Relaxed surfaces of Zr3C2Bi (P63/mmc)

Miller indices refer to the conventional cell with roughly a = 3.4 Å, c = 20.1 Å. A slab's termination, or an adsorbate's site, needn't be the most stable one. Unless it was free, the lattice is the bulk crystal's, which may come from another functional.

A (0001) slab with Bi beyond the crystal's formula (Bi3C4Zr6), relaxed in r2SCAN:
13
Lattice="3.424 0 0 -1.712 2.9653 0 0 0 34.8983" pbc="T T F"
Bi 0 0 7.381
Zr 0 1.977 9.922
C 1.712 0.988 11.065
Zr 0 0 12.475
C 0 1.977 13.86
Zr 1.712 0.988 15.01
Bi 0 0 17.449
Zr 1.712 0.988 19.889
C 0 1.977 21.038
Zr 0 0 22.423
C 1.712 0.988 23.833
Zr 0 1.977 24.977
Bi 0 0 27.517
